Relaxed structures from a DFT study of the reaction Si-O + NH3 → Si-NH2 + H-O of one molecule with one Si-O bond in organosilicate glass (SiCOH) with CH2 as a quarter of its bridges (modelled as Si32C16O48H32)

They can include metastable forms, forms that only their symmetry keeps from distorting, and reference structures, such as a clean host or a free molecule. Many lattices were held, and may come from another functional. Learned potentials proposed many of the starting structures, and made any amorphous part.

A cell of the film with the gas or its products, at a minimum along the reaction's path (16 C, 35 H, 1 N, 48 O and 32 Si atoms), relaxed in r2SCAN+rVV10:
132
Lattice="11.8382 0.1619 0.2626 0.1612 11.999 0.07 0.2624 0.0721 12.0268" pbc="T T T"
O 8.117 4.078 0.466
H 9.868 10.065 0.707
O 4.802 1.447 0.814
H 1.322 0.827 0.874
O 8.37 6.633 0.901
O 2.427 9.746 0.958
H 7.47 11.566 1.064
H 4.108 3.89 1.356
Si 8.578 8.134 1.527
Si 5.945 9.719 1.536
Si 8.071 5.207 1.633
H 7.285 2.517 1.72
C 6.72 11.372 1.841
O 7.1 8.658 1.953
Si 5.619 0.918 2.135
H 1.077 4.876 2.134
O 6.617 5.151 2.341
C 4.073 4.091 2.434
H 10.325 4.841 2.404
H 3.897 5.177 2.534
H 2.496 7.366 2.516
O 4.633 9.508 2.465
Si 3.015 9.656 2.463
C 6.689 2.323 2.619
O 2.334 1.718 2.85
H 0.236 3.472 2.808
H 10.652 8.235 2.811
H 7.298 11.19 2.764
C 9.369 4.983 2.929
C 1.02 4.211 3.006
Si 5.816 3.907 3.105
C 9.604 8.042 3.085
H 1.136 8.318 3.09
Si 2.624 3.295 3.249
C 2.223 8.187 3.197
O 2.589 11.051 3.177
O 4.607 0.57 3.383
H 7.39 2.037 3.407
H 9.197 4.071 3.517
Si 3.006 0.455 3.659
H 9.306 8.867 3.746
Si 9.637 6.448 4.059
Si 0.625 5.179 4.52
O 11.172 6.322 4.657
O 2.983 3.295 4.849
O 1.913 6.068 4.929
Si 2.501 7.579 4.899
C 5.984 4.164 4.954
H 6.931 4.724 5.039
H 6.944 0.856 5.09
H 5.209 4.875 5.28
O 8.604 6.441 5.314
O 4.069 7.526 5.297
C 2.604 0.586 5.44
H 1.52 0.445 5.541
H 8.262 1.905 5.627
O 0.321 4.158 5.761
H 9.084 10.887 5.83
C 7.301 1.465 5.932
O 1.687 8.496 5.958
Si 3.102 2.229 6.077
H 3.243 11.768 6.055
O 6.547 7.479 6.182
Si 6.096 2.838 6.26
Si 5.058 7.915 6.521
O 4.627 2.209 6.603
Si 8.037 6.978 6.779
O 4.909 9.511 6.793
C 9.191 11.142 6.896
H 10.661 6.743 7.039
H 10.067 11.809 6.957
O 2.114 2.81 7.239
Si 0.999 3.973 7.217
O 11.11 9.041 7.183
Si 7.599 0.247 7.295
O 8.552 8.443 7.328
Si 0.854 8.898 7.269
H 10.016 5.26 7.362
N 9.883 6.264 7.497
O 6.641 3.499 7.648
O 6.344 11.491 7.617
O 1.666 5.363 7.725
Si 9.648 9.557 7.722
O 1.281 10.408 7.683
O 4.489 7.205 7.866
O 7.446 5.974 7.956
Si 5.122 10.541 8.021
O 3.737 11.352 8.252
O 11.623 3.779 8.495
H 9.938 6.445 8.499
O 1.132 7.819 8.461
O 8.014 0.95 8.716
Si 6.757 4.713 8.682
Si 2.222 11.106 8.822
Si 1.539 6.342 9.021
O 1.483 0.576 9.165
O 5.274 5.099 9.235
Si 4.524 6.527 9.323
O 9.814 9.684 9.35
O 5.45 9.798 9.411
H 3.815 2.301 9.466
O 2.976 6.367 9.789
O 7.63 4.233 9.952
Si 11.61 4.036 10.109
H 2.853 9.137 10.159
Si 7.63 0.734 10.268
C 2.192 10.002 10.281
H 11.2 6.414 10.438
O 5.308 7.422 10.422
O 7.637 8.736 10.382
H 1.171 9.612 10.39
O 6.033 0.774 10.475
Si 1.751 1.512 10.505
C 3.505 2.147 10.509
O 0.769 2.812 10.531
C 12.113 5.802 10.455
O 10.114 3.774 10.609
Si 6.034 8.857 10.573
Si 8.873 9.757 10.68
O 8.348 11.295 10.855
H 3.53 3.134 10.989
Si 8.588 3.527 11.03
O 8.305 1.93 11.131
H 0.665 5.713 11.216
Si 4.68 1.003 11.344
O 4.136 11.553 11.602
Si 2.642 10.919 11.794
H 0.311 0.128 11.925
C 1.376 0.394 11.948
H 10.599 8.631 11.976
O 5.769 9.462 12.035
C 9.722 9.24 12.246

A cell of the film with the gas or its products, at a minimum along the reaction's path (16 C, 35 H, 1 N, 48 O and 32 Si atoms), relaxed in r2SCAN+rVV10:
132
Lattice="11.8382 0.1619 0.2626 0.1612 11.999 0.07 0.2624 0.0721 12.0268" pbc="T T T"
H 10.045 9.918 0.294
O 8.251 3.967 0.491
O 8.381 6.583 0.762
H 1.241 0.78 0.906
O 4.89 1.486 0.876
O 2.53 9.757 1.05
H 7.597 11.599 1.106
Si 8.735 8.105 1.268
H 4.213 3.888 1.375
Si 6.105 9.722 1.548
Si 8.161 5.182 1.565
H 7.474 2.514 1.856
O 7.35 8.717 1.879
C 6.831 11.394 1.864
H 11.014 7.936 2.045
H 1.201 4.899 2.107
Si 5.734 0.941 2.173
H 10.439 4.797 2.243
O 6.731 5.129 2.32
C 4.175 4.099 2.45
H 4.005 5.187 2.54
O 4.806 9.485 2.505
Si 3.183 9.664 2.534
H 2.636 7.381 2.617
C 10.055 8.019 2.576
C 6.805 2.328 2.7
H 0.334 3.502 2.764
C 9.523 5.036 2.8
H 7.399 11.21 2.793
O 2.448 1.73 2.897
C 1.115 4.24 2.981
Si 5.917 3.921 3.127
H 10.087 8.958 3.146
H 1.296 8.363 3.174
Si 2.716 3.32 3.266
C 2.38 8.212 3.295
O 2.774 11.059 3.261
O 4.745 0.609 3.443
H 7.439 2.023 3.538
H 9.346 4.198 3.489
Si 3.147 0.489 3.722
Si 9.869 6.603 3.73
Si 0.673 5.208 4.489
O 11.244 6.384 4.599
O 8.619 6.99 4.71
O 3.049 3.363 4.871
C 6.046 4.278 4.966
H 7.011 4.81 5.032
O 1.96 6.067 4.955
Si 2.597 7.555 4.989
H 6.875 1.145 5.245
H 5.295 5.047 5.201
O 4.161 7.419 5.415
C 2.764 0.652 5.504
H 1.691 0.453 5.633
O 0.301 4.171 5.692
H 9.224 11.345 5.738
H 8.241 2.102 5.81
C 7.267 1.689 6.117
Si 3.147 2.333 6.129
O 1.814 8.455 6.086
H 3.45 11.877 6.137
Si 8.196 7.266 6.245
Si 6.093 3.093 6.408
O 6.593 7.132 6.369
Si 5.122 7.73 6.675
O 4.629 2.455 6.764
O 8.602 8.737 6.761
C 9.274 11.418 6.835
O 5.159 9.33 6.91
H 8.967 5.155 7.027
O 11.153 9.181 7.018
H 10.11 12.098 7.061
O 2.06 2.85 7.225
Si 0.911 3.978 7.176
N 9.047 6.145 7.258
H 10.042 6.363 7.315
Si 0.84 8.898 7.288
Si 7.605 0.364 7.357
Si 9.678 9.736 7.45
O 6.413 11.466 7.63
O 6.594 3.935 7.719
O 1.523 5.379 7.726
O 1.298 10.377 7.765
O 4.496 7.027 7.984
Si 5.22 10.476 8.056
O 3.788 11.23 8.178
O 11.519 3.713 8.395
O 0.909 7.804 8.499
H 8.089 6.162 8.632
O 7.999 0.983 8.819
Si 2.306 11.051 8.856
Si 1.333 6.318 9.042
O 9.62 9.66 9.073
O 1.607 0.537 9.189
Si 6.531 4.629 9.178
O 7.305 6.032 9.232
Si 4.346 6.466 9.494
O 5.453 9.825 9.501
O 4.987 4.978 9.598
H 3.744 2.487 9.66
O 2.757 6.402 9.833
Si 11.425 3.914 10.011
H 2.95 9.104 10.243
Si 7.58 0.64 10.343
O 7.176 3.62 10.266
H 10.928 6.26 10.274
O 7.559 8.575 10.292
C 2.287 9.969 10.341
O 9.881 3.608 10.367
C 11.868 5.699 10.397
H 1.266 9.574 10.431
O 5.986 0.812 10.507
Si 1.697 1.483 10.544
O 0.592 2.694 10.461
O 5.071 7.463 10.548
Si 8.778 9.638 10.46
Si 5.989 8.795 10.614
C 3.423 2.199 10.672
O 8.18 11.123 10.763
Si 8.5 3.261 11.117
H 3.392 3.133 11.248
O 8.384 1.648 11.346
Si 4.67 1.054 11.43
H 12.153 5.806 11.452
H 10.585 8.442 11.54
O 4.155 11.595 11.712
C 9.792 9.12 11.892
Si 2.684 10.906 11.865
C 1.339 0.336 11.976
H 0.449 12.016 12.008
O 5.864 9.445 12.075

A cell of the film after the reaction (16 C, 35 H, 1 N, 48 O and 32 Si atoms), relaxed in r2SCAN+rVV10:
132
Lattice="11.8382 0.1619 0.2626 0.1612 11.999 0.07 0.2624 0.0721 12.0268" pbc="T T T"
H 10.039 9.929 0.315
O 8.343 3.957 0.537
O 8.408 6.575 0.765
H 1.267 0.784 0.921
O 4.903 1.45 0.888
O 2.572 9.761 1.044
H 7.637 11.594 1.165
Si 8.758 8.1 1.279
H 4.24 3.9 1.377
Si 8.194 5.184 1.6
Si 6.134 9.729 1.588
H 7.467 2.521 1.842
O 7.368 8.703 1.892
C 6.864 11.393 1.918
H 11.044 7.885 1.978
H 1.211 4.91 2.111
Si 5.751 0.937 2.196
O 6.741 5.126 2.307
H 10.437 4.786 2.382
C 4.196 4.108 2.453
H 4.028 5.196 2.544
C 10.112 8.025 2.545
O 4.824 9.482 2.524
Si 3.2 9.673 2.54
H 2.63 7.397 2.637
C 6.817 2.334 2.701
H 0.351 3.516 2.783
O 2.468 1.743 2.893
C 9.506 5.078 2.887
H 7.419 11.217 2.856
C 1.135 4.255 2.989
Si 5.935 3.927 3.141
H 10.195 8.985 3.071
H 1.294 8.397 3.172
Si 2.735 3.333 3.266
C 2.376 8.236 3.304
O 2.79 11.075 3.251
O 4.759 0.614 3.463
H 7.476 2.039 3.523
H 9.28 4.283 3.612
Si 3.157 0.501 3.725
Si 9.897 6.672 3.762
Si 0.704 5.231 4.496
O 11.283 6.413 4.604
O 8.709 7.194 4.742
O 3.068 3.374 4.869
C 6.068 4.289 4.975
O 1.994 6.085 4.964
Si 2.59 7.59 5.004
H 7.039 4.806 5.06
H 7.012 1.255 5.234
H 5.322 5.065 5.202
O 4.154 7.484 5.426
C 2.763 0.666 5.504
H 1.687 0.482 5.631
O 0.328 4.199 5.705
H 8.935 11.093 5.694
H 8.322 2.198 5.947
Si 3.173 2.342 6.125
O 1.776 8.476 6.092
H 3.439 11.887 6.139
C 7.339 1.751 6.159
O 6.585 7.075 6.32
Si 8.213 7.112 6.291
Si 6.118 3.12 6.43
H 9.891 5.467 6.429
O 4.661 2.439 6.743
Si 5.16 7.731 6.665
N 9.005 5.723 6.85
C 9.125 11.27 6.764
H 10.012 11.922 6.804
O 5.245 9.323 6.94
O 11.103 9.179 7.024
O 8.553 8.511 7.052
O 2.101 2.874 7.228
Si 0.948 3.998 7.184
Si 7.581 0.358 7.342
Si 0.789 8.906 7.29
Si 9.609 9.645 7.494
O 6.32 11.573 7.597
O 1.562 5.394 7.744
O 6.524 3.957 7.778
H 8.939 5.425 7.812
O 1.23 10.388 7.784
O 4.512 7.045 7.982
Si 5.213 10.503 8.045
O 3.739 11.161 8.154
O 11.565 3.717 8.406
O 0.883 7.816 8.505
O 8.028 0.92 8.816
Si 2.267 11.039 8.86
O 7.411 6.07 9.027
Si 1.332 6.342 9.045
O 9.634 9.728 9.124
O 1.625 0.543 9.203
Si 6.547 4.701 9.193
Si 4.339 6.531 9.5
O 5.516 9.93 9.518
H 3.748 2.528 9.695
O 5.028 5.073 9.669
H 7.53 6.758 9.705
O 2.758 6.463 9.843
Si 11.457 3.921 10.018
H 2.91 9.093 10.245
Si 7.576 0.645 10.34
O 7.233 3.77 10.32
H 10.947 6.261 10.292
O 7.56 8.554 10.31
O 9.909 3.621 10.361
C 11.891 5.705 10.41
C 2.258 9.966 10.351
O 5.988 0.868 10.489
O 0.603 2.694 10.483
O 5.081 7.548 10.531
H 1.236 9.578 10.46
Si 8.778 9.661 10.489
Si 1.71 1.486 10.559
Si 5.986 8.883 10.631
C 3.426 2.222 10.701
O 8.127 11.12 10.814
Si 8.541 3.293 11.138
H 0.344 5.651 11.201
O 8.378 1.678 11.32
H 3.381 3.144 11.297
Si 4.676 1.064 11.431
H 10.589 8.47 11.537
O 4.159 11.599 11.66
C 9.79 9.132 11.906
Si 2.693 10.908 11.861
C 1.355 0.34 11.993
H 0.465 12.023 12.033
O 5.898 9.501 12.099

A cell of the film with the gas or its products, at a minimum along the reaction's path (16 C, 35 H, 1 N, 48 O and 32 Si atoms), relaxed in r2SCAN+rVV10:
132
Lattice="11.8382 0.1619 0.2626 0.1612 11.999 0.07 0.2624 0.0721 12.0268" pbc="T T T"
O 8.176 4.095 0.338
H 9.847 10.101 0.626
O 4.848 1.421 0.702
H 1.198 0.754 0.81
O 8.401 6.639 0.801
O 2.401 9.721 0.911
H 7.535 11.551 1.021
H 4.11 3.752 1.252
Si 8.594 8.142 1.429
Si 8.076 5.213 1.517
Si 5.976 9.734 1.453
H 7.306 2.517 1.582
C 6.771 11.368 1.786
O 7.105 8.639 1.859
Si 5.66 0.913 2.036
H 1.098 4.849 2.014
O 6.572 5.152 2.128
C 4.071 4.043 2.308
H 3.883 5.13 2.337
H 10.258 4.778 2.438
O 4.656 9.506 2.365
Si 3.037 9.639 2.4
C 6.718 2.336 2.489
H 2.596 7.336 2.458
H 0.251 3.43 2.654
H 10.677 8.186 2.693
H 7.323 11.194 2.726
O 2.347 1.685 2.771
C 1.023 4.175 2.878
C 9.282 4.988 2.899
Si 5.827 3.91 2.963
C 9.625 8.043 2.985
H 1.193 8.248 2.975
C 2.279 8.15 3.128
O 2.63 11.029 3.133
Si 2.627 3.267 3.155
O 4.643 0.577 3.279
H 7.426 2.067 3.277
H 9.04 4.106 3.507
Si 3.049 0.443 3.589
H 9.378 8.899 3.629
Si 9.629 6.471 3.998
Si 0.603 5.123 4.403
O 11.158 6.268 4.544
O 3.03 3.297 4.739
C 6.047 4.193 4.8
O 1.888 6.017 4.799
Si 2.467 7.527 4.838
H 6.972 0.84 4.934
H 7.002 4.74 4.857
H 5.286 4.909 5.149
O 8.637 6.559 5.298
O 4.002 7.45 5.343
C 2.709 0.598 5.379
H 1.633 0.436 5.53
H 8.318 1.861 5.477
O 0.341 4.053 5.603
H 8.971 10.788 5.719
C 7.34 1.452 5.769
O 1.617 8.454 5.851
Si 3.181 2.262 5.991
H 3.382 11.794 5.983
Si 6.19 2.865 6.11
O 6.369 7.362 6.336
O 4.707 2.307 6.517
Si 4.872 7.89 6.635
Si 7.909 7.034 6.671
O 4.862 9.512 6.734
C 9.113 11.079 6.772
H 9.997 11.739 6.771
O 2.177 2.829 7.14
Si 0.991 3.931 7.077
O 11.096 9.068 7.108
Si 7.559 0.238 7.153
Si 0.833 8.865 7.188
O 8.604 8.35 7.283
O 6.26 11.551 7.403
O 6.861 3.507 7.453
O 1.585 5.36 7.556
Si 9.638 9.539 7.645
O 1.3 10.371 7.59
O 7.949 5.867 7.802
Si 5.095 10.586 7.923
O 4.248 7.361 8.01
O 3.71 11.377 8.205
O 11.645 3.658 8.346
Si 6.948 4.758 8.446
O 1.115 7.802 8.384
O 7.946 0.911 8.597
O 5.46 5.322 8.66
Si 2.197 11.079 8.749
Si 1.477 6.292 8.887
O 1.421 0.538 9.092
O 9.785 9.741 9.263
O 5.539 9.923 9.317
Si 4.496 6.434 9.402
H 3.659 2.545 9.58
O 2.881 6.21 9.703
Si 11.539 3.969 9.938
O 7.509 4.284 9.897
H 11.046 6.314 10.048
Si 7.529 0.724 10.143
H 2.862 9.117 10.063
C 11.975 5.755 10.243
C 2.181 9.964 10.206
O 5.92 0.767 10.308
O 5.263 7.542 10.347
O 7.639 8.731 10.296
H 1.169 9.546 10.294
Si 1.632 1.455 10.447
O 10.024 3.665 10.36
O 0.659 2.761 10.457
Si 6.04 8.932 10.473
C 3.373 2.139 10.56
Si 8.846 9.783 10.592
O 8.265 11.306 10.771
Si 8.53 3.521 10.893
H 4.486 4.289 10.886
O 8.153 1.945 11.015
H 0.383 5.758 11.037
N 4.752 5.258 11.062
Si 4.622 0.973 11.264
H 3.241 2.976 11.26
H 5.732 5.264 11.349
O 4.073 11.541 11.566
Si 2.589 10.876 11.732
H 4.2 5.604 11.846
C 1.277 0.321 11.879
H 10.596 8.684 11.868
O 5.812 9.554 11.938
C 9.712 9.277 12.156
H 12.221 12.178 12.179

A cell of the film with the gas or its products, at a minimum along the reaction's path (16 C, 35 H, 1 N, 48 O and 32 Si atoms), relaxed in r2SCAN+rVV10:
132
Lattice="11.8382 0.1619 0.2626 0.1612 11.999 0.07 0.2624 0.0721 12.0268" pbc="T T T"
H 10.134 9.944 0.376
O 8.342 6.667 0.647
O 4.83 1.21 0.849
H 1.351 0.917 0.905
O 2.37 9.82 1.127
H 7.656 11.575 1.238
H 4.066 3.696 1.287
Si 8.04 5.226 1.339
Si 8.723 8.132 1.273
H 7.27 2.533 1.533
Si 6.127 9.749 1.58
O 7.321 8.691 1.903
C 6.885 11.375 1.997
H 10.306 4.781 2.113
O 6.597 5.158 2.084
Si 5.721 0.892 2.184
H 1.049 4.835 2.155
H 10.934 7.859 2.221
C 4.071 4.042 2.33
H 3.878 5.127 2.293
O 4.756 9.469 2.411
C 6.749 2.376 2.485
C 9.351 4.967 2.629
Si 3.137 9.66 2.552
H 2.674 7.348 2.659
C 9.931 7.939 2.668
H 0.258 3.396 2.805
O 2.432 1.684 2.929
Si 5.844 3.943 2.947
H 7.429 11.197 2.938
C 1.024 4.152 3.015
H 1.29 8.302 3.132
H 7.515 2.164 3.239
Si 2.651 3.29 3.25
H 9.152 4.072 3.234
C 2.371 8.181 3.314
H 9.942 8.843 3.293
O 2.822 11.03 3.363
O 4.759 0.642 3.494
Si 9.707 6.444 3.732
Si 3.159 0.484 3.787
Si 0.56 5.103 4.532
O 11.084 6.175 4.554
O 3.022 3.405 4.841
C 6.042 4.265 4.785
H 7.028 4.76 4.829
O 8.555 6.729 4.854
H 6.809 1.084 5.003
O 1.769 6.075 4.973
Si 2.47 7.528 5.027
H 5.325 5.052 5.065
O 3.995 7.275 5.529
C 2.741 0.709 5.556
H 8.6 10.81 5.594
H 1.664 0.515 5.657
H 8.207 1.938 5.659
O 0.261 4.107 5.786
C 7.193 1.587 5.902
Si 3.132 2.409 6.126
O 1.719 8.493 6.09
Si 6.107 3.052 6.21
H 3.406 11.964 6.245
O 6.462 7.115 6.331
Si 8.07 6.97 6.373
H 9.723 11.786 6.514
C 8.862 11.105 6.622
O 4.643 2.511 6.684
Si 4.996 7.643 6.731
O 11.035 9.321 6.775
O 8.647 8.311 7.042
O 4.959 9.242 6.95
Si 7.357 0.242 7.162
Si 0.647 8.96 7.201
O 2.135 2.974 7.278
Si 0.868 3.984 7.28
O 8.51 5.685 7.282
Si 9.561 9.594 7.412
O 6.07 11.519 7.439
O 6.654 3.836 7.542
O 1.101 10.416 7.758
O 1.376 5.416 7.864
Si 5.034 10.442 8.035
O 4.541 6.909 8.109
Si 7.604 4.848 8.343
O 3.588 11.113 8.266
O 0.499 7.853 8.377
O 11.545 3.573 8.524
O 7.825 0.852 8.607
Si 2.082 11.039 8.898
O 9.752 9.731 9.03
Si 0.936 6.443 9.069
O 1.505 0.581 9.197
O 6.741 5.928 9.17
O 8.473 4.043 9.434
H 4.005 4.391 9.504
Si 5.231 6.393 9.482
O 5.508 9.872 9.453
H 3.956 2.228 9.552
H 10.448 5.95 9.92
Si 11.578 3.869 10.134
N 4.254 5.151 10.133
O 2.141 6.795 10.082
Si 7.564 0.622 10.179
O 7.686 8.745 10.238
C 11.455 5.719 10.303
H 2.837 6.106 10.251
H 2.51 9.045 10.284
Si 8.955 9.745 10.448
C 1.951 9.983 10.398
O 5.996 0.479 10.482
Si 1.824 1.529 10.515
O 1.07 2.983 10.451
H 0.894 9.695 10.495
C 3.613 2.021 10.574
O 5.336 7.543 10.615
Si 6.126 8.956 10.61
O 8.477 11.278 10.753
O 10.368 3.131 10.92
Si 8.775 3.356 10.867
O 8.084 1.905 11.009
H 4.583 4.767 11.014
H 3.628 2.953 11.144
Si 4.689 0.785 11.38
H 11.483 6.045 11.35
H 10.647 8.458 11.635
O 4.039 11.397 11.579
C 9.865 9.172 11.943
Si 2.514 10.898 11.879
H 0.28 0.29 11.988
C 1.363 0.475 11.993
O 6.026 9.658 12.04
O 8.292 4.242 12.12

A cell of the film after the reaction (16 C, 35 H, 1 N, 48 O and 32 Si atoms), relaxed in r2SCAN+rVV10:
132
Lattice="11.8382 0.1619 0.2626 0.1612 11.999 0.07 0.2624 0.0721 12.0268" pbc="T T T"
H 10.156 9.927 0.366
O 8.327 6.671 0.645
O 4.833 1.218 0.843
H 1.367 0.92 0.913
O 2.383 9.816 1.122
H 7.659 11.596 1.23
H 4.059 3.696 1.293
Si 8.022 5.23 1.336
Si 8.729 8.132 1.268
H 7.271 2.544 1.542
Si 6.142 9.761 1.578
O 7.339 8.708 1.907
C 6.892 11.391 1.992
H 10.29 4.779 2.107
O 6.581 5.166 2.086
Si 5.72 0.901 2.181
H 1.039 4.831 2.162
H 10.94 7.826 2.211
C 4.061 4.041 2.337
H 3.866 5.126 2.299
O 4.772 9.479 2.408
C 6.744 2.385 2.49
Si 3.152 9.657 2.547
C 9.335 4.964 2.624
H 2.748 7.334 2.668
C 9.939 7.927 2.66
H 0.247 3.393 2.813
O 2.425 1.681 2.93
H 7.441 11.216 2.93
Si 5.835 3.948 2.953
C 1.014 4.149 3.022
H 1.325 8.256 3.091
H 7.505 2.17 3.248
H 9.135 4.068 3.225
Si 2.642 3.286 3.254
C 2.403 8.166 3.304
H 9.967 8.833 3.28
O 2.825 11.025 3.358
O 4.755 0.645 3.488
Si 9.696 6.439 3.73
Si 3.156 0.48 3.783
Si 0.551 5.102 4.539
O 11.067 6.16 4.56
O 3.011 3.399 4.846
C 6.036 4.264 4.793
H 7.023 4.756 4.838
O 8.543 6.733 4.849
H 6.811 1.08 5.001
O 1.754 6.084 4.973
Si 2.472 7.529 5.024
H 5.32 5.05 5.078
O 3.99 7.263 5.543
H 1.652 0.51 5.643
C 2.731 0.701 5.552
H 8.537 10.759 5.592
H 8.206 1.936 5.662
O 0.26 4.109 5.798
C 7.192 1.582 5.902
Si 3.124 2.399 6.127
O 1.722 8.508 6.074
Si 6.101 3.042 6.212
H 3.389 11.952 6.242
O 6.462 7.139 6.338
Si 8.068 6.968 6.373
H 9.696 11.756 6.442
C 8.839 11.082 6.602
O 4.638 2.492 6.678
Si 4.989 7.647 6.742
O 11.041 9.336 6.767
O 4.93 9.245 6.959
O 8.671 8.289 7.057
Si 7.354 0.232 7.158
Si 0.653 8.97 7.191
O 2.133 2.965 7.283
Si 0.872 3.984 7.289
O 8.491 5.668 7.268
Si 9.565 9.59 7.408
O 6.065 11.516 7.439
O 6.641 3.821 7.55
O 1.109 10.423 7.755
O 1.389 5.414 7.871
Si 5.024 10.447 8.041
O 4.547 6.908 8.12
Si 7.598 4.836 8.341
O 3.587 11.133 8.28
O 0.507 7.856 8.361
O 11.551 3.579 8.539
O 7.834 0.837 8.601
Si 2.077 11.049 8.902
O 9.764 9.746 9.024
Si 0.944 6.451 9.065
O 1.493 0.588 9.205
O 6.74 5.914 9.177
O 8.481 4.037 9.425
H 3.954 2.22 9.54
H 4 4.397 9.538
Si 5.236 6.393 9.494
O 5.503 9.871 9.455
H 10.456 5.961 9.924
Si 11.583 3.881 10.148
O 2.145 6.813 10.08
Si 7.574 0.62 10.176
N 4.251 5.164 10.157
O 7.694 8.756 10.223
C 11.464 5.732 10.306
H 2.838 6.124 10.261
H 2.489 9.049 10.282
Si 8.966 9.749 10.442
C 1.942 9.993 10.4
O 6.007 0.48 10.481
Si 1.825 1.535 10.522
O 1.072 2.99 10.467
H 0.882 9.719 10.504
C 3.617 2.019 10.565
O 5.353 7.546 10.623
Si 6.136 8.961 10.608
O 8.49 11.281 10.758
O 10.369 3.156 10.938
Si 8.774 3.363 10.866
O 8.097 1.905 11.002
H 4.58 4.788 11.043
H 3.642 2.954 11.131
Si 4.695 0.786 11.374
H 11.493 6.063 11.351
H 10.645 8.44 11.618
O 4.048 11.397 11.577
C 9.874 9.162 11.933
Si 2.522 10.9 11.88
H 0.29 0.294 12.003
C 1.373 0.479 12.002
O 6.045 9.666 12.037
O 8.268 4.248 12.112

A cell of the film after the gas was taken out (16 C, 32 H, 48 O and 32 Si atoms), relaxed in r2SCAN+rVV10:
128
Lattice="11.8382 0.1619 0.2626 0.1612 11.999 0.07 0.2624 0.0721 12.0268" pbc="T T T"
O 8.054 4.067 0.359
H 9.842 10.019 0.631
O 4.79 1.437 0.71
H 1.38 0.952 0.773
O 8.327 6.611 0.826
O 2.369 9.828 0.883
H 7.42 11.528 0.932
H 4.102 3.86 1.287
Si 5.891 9.693 1.445
Si 8.041 5.179 1.546
Si 8.521 8.11 1.456
H 7.281 2.482 1.633
C 6.684 11.341 1.724
O 7.035 8.625 1.873
Si 5.597 0.892 2.032
H 1.091 4.859 2.042
H 10.302 4.832 2.329
O 6.599 5.12 2.277
C 4.069 4.061 2.365
H 2.477 7.364 2.374
O 4.58 9.51 2.38
Si 2.962 9.671 2.379
C 6.68 2.283 2.528
H 3.902 5.148 2.466
H 7.28 11.159 2.635
H 0.237 3.458 2.708
O 2.318 1.702 2.797
C 9.34 4.963 2.846
H 10.563 8.277 2.789
C 1.019 4.197 2.915
H 1.091 8.284 2.945
Si 5.81 3.864 3.029
C 9.519 8.033 3.033
C 2.179 8.172 3.059
Si 2.615 3.281 3.182
O 2.555 11.034 3.158
O 4.59 0.543 3.284
H 7.374 1.981 3.318
H 9.178 4.047 3.432
Si 2.994 0.443 3.605
H 9.171 8.837 3.696
Si 9.625 6.427 3.982
Si 0.601 5.168 4.422
O 11.169 6.322 4.511
O 2.988 3.297 4.78
O 1.883 6.07 4.83
Si 2.453 7.581 4.765
C 6.012 4.1 4.88
H 6.822 0.74 5.01
H 6.987 4.612 4.951
H 5.268 4.837 5.222
O 4.028 7.528 5.17
O 8.652 6.403 5.305
C 2.619 0.591 5.389
H 1.537 0.432 5.494
H 8.195 1.754 5.476
O 0.293 4.139 5.648
H 8.939 10.67 5.739
C 7.238 1.343 5.83
O 1.686 8.547 5.811
Si 3.084 2.245 6.022
O 6.49 7.665 6.034
H 3.267 11.781 6.004
Si 6.101 2.77 6.189
Si 4.953 7.965 6.412
O 4.605 2.233 6.576
Si 7.874 7.026 6.583
O 4.721 9.531 6.739
C 9.109 10.973 6.785
H 9.993 11.634 6.751
Si 0.942 3.984 7.118
O 11.164 9.037 7.137
O 2.068 2.822 7.157
Si 0.909 8.921 7.166
O 8.721 8.192 7.298
Si 7.726 12.134 7.269
O 6.725 3.422 7.55
O 1.633 5.378 7.582
O 1.307 10.446 7.569
O 6.307 11.398 7.556
O 7.548 5.907 7.705
O 4.543 7.148 7.74
Si 9.681 9.443 7.662
Si 5.031 10.538 7.976
O 3.707 11.427 8.237
O 1.305 7.865 8.341
O 11.584 3.812 8.421
Si 6.871 4.68 8.524
O 8.018 0.859 8.595
Si 2.17 11.169 8.749
Si 1.575 6.35 8.883
O 1.428 0.641 9.074
O 5.394 5.082 9.079
Si 4.569 6.465 9.201
H 3.88 2.235 9.306
O 9.805 9.634 9.282
O 5.333 9.738 9.335
O 3.023 6.262 9.642
O 7.787 4.284 9.787
Si 11.636 4.108 10.026
H 11.169 6.476 10.1
H 2.732 9.19 10.092
Si 7.659 0.713 10.161
C 2.1 10.076 10.215
C 12.086 5.897 10.289
O 5.32 7.364 10.318
O 7.583 8.779 10.271
H 1.066 9.722 10.329
O 6.065 0.728 10.394
Si 1.783 1.592 10.389
C 3.566 2.142 10.355
O 0.886 2.948 10.415
Si 5.982 8.828 10.488
Si 8.856 9.74 10.603
O 10.205 3.766 10.663
H 3.629 3.15 10.786
O 8.4 11.299 10.789
Si 8.643 3.54 10.93
O 8.325 1.947 10.971
H 0.527 5.914 11.072
Si 4.696 0.989 11.232
O 4.126 11.552 11.49
Si 2.605 10.991 11.711
H 0.327 0.279 11.862
C 1.401 0.511 11.86
H 10.539 8.567 11.908
O 5.7 9.409 11.953
C 9.677 9.2 12.176
